Relaxed point defects in Yb6Nb13C18 (R-3)

Each is one defect in a periodic cell, named by the atoms that it adds and removes. Nearby atoms may have rearranged, and its site needn't be the most stable one. Unless it was free, the lattice is the bulk crystal's, which may come from another functional.

One interstitial H atom (C18HNb13Yb6), relaxed in r2SCAN with the lattice free:
38
Lattice="0 0 7.9187 0 -8.1434 10.5582 7.0524 4.0717 10.5582" pbc="T T T"
Nb 0.01 -0.004 3.952
C 1.921 -0.23 5.205
Yb 0.769 -1.759 6.555
H 0.01 -0.004 7.912
C 3.057 1.309 7.911
Nb 1.506 -3.438 9.221
Yb 1.909 -0.224 9.268
C 0.396 -4.853 10.551
C 0.77 -1.772 10.618
C 3.763 -0.433 10.593
Nb 2.236 -5.136 11.86
Nb 2.616 -1.939 11.86
Nb 2.988 1.285 11.881
Yb 5.923 2.533 11.908
C 1.515 -3.469 13.148
C 4.402 -2.094 13.19
C 4.815 1.032 13.233
C 1.161 -6.606 13.258
Nb 0.383 -4.924 14.5
Nb 3.341 -3.654 14.5
Nb 3.732 -0.426 14.521
Nb 6.69 0.844 14.521
C 2.258 -5.112 15.788
C 2.671 -1.986 15.83
C 5.912 2.525 15.763
C 5.558 -0.612 15.873
Yb 1.15 -6.613 17.113
Nb 4.085 -5.365 17.14
Nb 4.457 -2.142 17.16
Nb 4.837 1.055 17.161
C 3.31 -3.647 18.427
C 6.303 -2.309 18.403
C 6.677 0.772 18.47
Yb 5.164 -3.856 19.753
Nb 5.567 -0.642 19.8
C 4.016 -5.389 21.11
Yb 6.303 -2.322 22.466
C 5.152 -3.851 23.816
